Relaxed structures from a DFT study of Cr on Ta's site in Ta (Im-3m)

They can include metastable forms and reference structures, such as a clean host or a free molecule. Learned potentials proposed many of the starting structures, and made any amorphous part.

A periodic cell (CrTa215, net moment 1.6 μB), relaxed in r2SCAN:
216
Lattice="-9.9163 9.9163 9.9163 9.9163 -9.9163 9.9163 9.9163 9.9163 -9.9163" pbc="T T T"
Ta 8.282 8.282 -8.282
Ta 6.616 6.616 -6.616
Ta 9.916 6.619 -6.619
Ta 6.619 9.916 -6.619
Ta 4.958 4.958 -4.958
Ta 8.264 4.961 -4.961
Ta 11.568 4.961 -4.961
Ta 4.961 8.264 -4.961
Ta 8.266 8.266 -4.965
Ta 4.961 11.568 -4.961
Ta 3.3 3.3 -3.3
Ta 6.608 3.305 -3.305
Ta 9.916 3.307 -3.307
Ta 13.225 3.305 -3.305
Ta 3.305 6.608 -3.305
Ta 6.611 6.611 -3.308
Ta 9.916 6.613 -3.308
Ta 3.307 9.916 -3.307
Ta 6.613 9.916 -3.308
Ta 3.305 13.225 -3.305
Ta 4.951 1.65 -1.65
Ta 8.264 1.653 -1.653
Ta 11.569 1.653 -1.653
Ta 14.882 1.65 -1.65
Ta 1.65 4.951 -1.65
Ta 4.955 4.955 -1.652
Ta 8.263 4.958 -1.654
Ta 11.57 4.958 -1.654
Ta 1.653 8.264 -1.653
Ta 4.958 8.263 -1.654
Ta 8.263 8.263 -1.652
Ta 1.653 11.569 -1.653
Ta 4.958 11.57 -1.654
Ta 1.65 14.882 -1.65
Ta 1.634 1.634 -1.634
Cr 0 0 0
Ta 3.302 0 0
Ta 6.617 0 0
Ta 9.916 0 0
Ta 13.216 0 0
Ta 16.531 0 0
Ta 0 3.302 0
Ta 3.298 3.298 0
Ta 6.608 3.303 0
Ta 9.916 3.307 0
Ta 13.225 3.303 0
Ta 0 6.617 0
Ta 3.303 6.608 0
Ta 6.609 6.609 0
Ta 9.916 6.61 0
Ta 0 9.916 0
Ta 3.307 9.916 0
Ta 6.61 9.916 0
Ta 0 13.216 0
Ta 3.303 13.225 0
Ta 0 16.531 0
Ta 1.634 -1.634 1.634
Ta -1.634 1.634 1.634
Ta 1.634 1.634 1.634
Ta 4.951 -1.65 1.65
Ta 8.264 -1.653 1.653
Ta 11.569 -1.653 1.653
Ta 14.882 -1.65 1.65
Ta 4.951 1.65 1.65
Ta 8.264 1.653 1.653
Ta 11.569 1.653 1.653
Ta 14.882 1.65 1.65
Ta -1.65 4.951 1.65
Ta 1.65 4.951 1.65
Ta 4.955 4.955 1.652
Ta 8.263 4.958 1.654
Ta 11.57 4.958 1.654
Ta -1.653 8.264 1.653
Ta 1.653 8.264 1.653
Ta 4.958 8.263 1.654
Ta 8.263 8.263 1.652
Ta -1.653 11.569 1.653
Ta 1.653 11.569 1.653
Ta 4.958 11.57 1.654
Ta -1.65 14.882 1.65
Ta 1.65 14.882 1.65
Ta 3.3 -3.3 3.3
Ta 6.608 -3.305 3.305
Ta 9.916 -3.307 3.307
Ta 13.225 -3.305 3.305
Ta 0 0 3.302
Ta 3.298 0 3.298
Ta 6.608 0 3.303
Ta 9.916 0 3.307
Ta 13.225 0 3.303
Ta -3.3 3.3 3.3
Ta 0 3.298 3.298
Ta 3.3 3.3 3.3
Ta 6.608 3.305 3.305
Ta 9.916 3.307 3.307
Ta 13.225 3.305 3.305
Ta -3.305 6.608 3.305
Ta 0 6.608 3.303
Ta 3.305 6.608 3.305
Ta 6.611 6.611 3.308
Ta 9.916 6.613 3.308
Ta -3.307 9.916 3.307
Ta 0 9.916 3.307
Ta 3.307 9.916 3.307
Ta 6.613 9.916 3.308
Ta -3.305 13.225 3.305
Ta 0 13.225 3.303
Ta 3.305 13.225 3.305
Ta 4.958 -4.958 4.958
Ta 8.264 -4.961 4.961
Ta 11.568 -4.961 4.961
Ta 1.65 -1.65 4.951
Ta 4.955 -1.652 4.955
Ta 8.263 -1.654 4.958
Ta 11.57 -1.654 4.958
Ta -1.65 1.65 4.951
Ta 1.65 1.65 4.951
Ta 4.955 1.652 4.955
Ta 8.263 1.654 4.958
Ta 11.57 1.654 4.958
Ta -4.958 4.958 4.958
Ta -1.652 4.955 4.955
Ta 1.652 4.955 4.955
Ta 4.958 4.958 4.958
Ta 8.264 4.961 4.961
Ta 11.568 4.961 4.961
Ta -4.961 8.264 4.961
Ta -1.654 8.263 4.958
Ta 1.654 8.263 4.958
Ta 4.961 8.264 4.961
Ta 8.266 8.266 4.965
Ta -4.961 11.568 4.961
Ta -1.654 11.57 4.958
Ta 1.654 11.57 4.958
Ta 4.961 11.568 4.961
Ta 6.616 -6.616 6.616
Ta 9.916 -6.619 6.619
Ta 3.305 -3.305 6.608
Ta 6.611 -3.308 6.611
Ta 9.916 -3.308 6.613
Ta 0 0 6.617
Ta 3.303 0 6.608
Ta 6.609 0 6.609
Ta 9.916 0 6.61
Ta -3.305 3.305 6.608
Ta 0 3.303 6.608
Ta 3.305 3.305 6.608
Ta 6.611 3.308 6.611
Ta 9.916 3.308 6.613
Ta -6.616 6.616 6.616
Ta -3.308 6.611 6.611
Ta 0 6.609 6.609
Ta 3.308 6.611 6.611
Ta 6.616 6.616 6.616
Ta 9.916 6.619 6.619
Ta -6.619 9.916 6.619
Ta -3.308 9.916 6.613
Ta 0 9.916 6.61
Ta 3.308 9.916 6.613
Ta 6.619 9.916 6.619
Ta 8.282 -8.282 8.282
Ta 4.961 -4.961 8.264
Ta 8.266 -4.965 8.266
Ta 1.653 -1.653 8.264
Ta 4.958 -1.654 8.263
Ta 8.263 -1.652 8.263
Ta -1.653 1.653 8.264
Ta 1.653 1.653 8.264
Ta 4.958 1.654 8.263
Ta 8.263 1.652 8.263
Ta -4.961 4.961 8.264
Ta -1.654 4.958 8.263
Ta 1.654 4.958 8.263
Ta 4.961 4.961 8.264
Ta 8.266 4.965 8.266
Ta -8.282 8.282 8.282
Ta -4.965 8.266 8.266
Ta -1.652 8.263 8.263
Ta 1.652 8.263 8.263
Ta 4.965 8.266 8.266
Ta 8.282 8.282 8.282
Ta 6.619 -6.619 9.916
Ta 3.307 -3.307 9.916
Ta 6.613 -3.308 9.916
Ta 0 0 9.916
Ta 3.307 0 9.916
Ta 6.61 0 9.916
Ta -3.307 3.307 9.916
Ta 0 3.307 9.916
Ta 3.307 3.307 9.916
Ta 6.613 3.308 9.916
Ta -6.619 6.619 9.916
Ta -3.308 6.613 9.916
Ta 0 6.61 9.916
Ta 3.308 6.613 9.916
Ta 6.619 6.619 9.916
Ta 4.961 -4.961 11.568
Ta 1.653 -1.653 11.569
Ta 4.958 -1.654 11.57
Ta -1.653 1.653 11.569
Ta 1.653 1.653 11.569
Ta 4.958 1.654 11.57
Ta -4.961 4.961 11.568
Ta -1.654 4.958 11.57
Ta 1.654 4.958 11.57
Ta 4.961 4.961 11.568
Ta 3.305 -3.305 13.225
Ta 0 0 13.216
Ta 3.303 0 13.225
Ta -3.305 3.305 13.225
Ta 0 3.303 13.225
Ta 3.305 3.305 13.225
Ta 1.65 -1.65 14.882
Ta -1.65 1.65 14.882
Ta 1.65 1.65 14.882
Ta 0 0 16.531
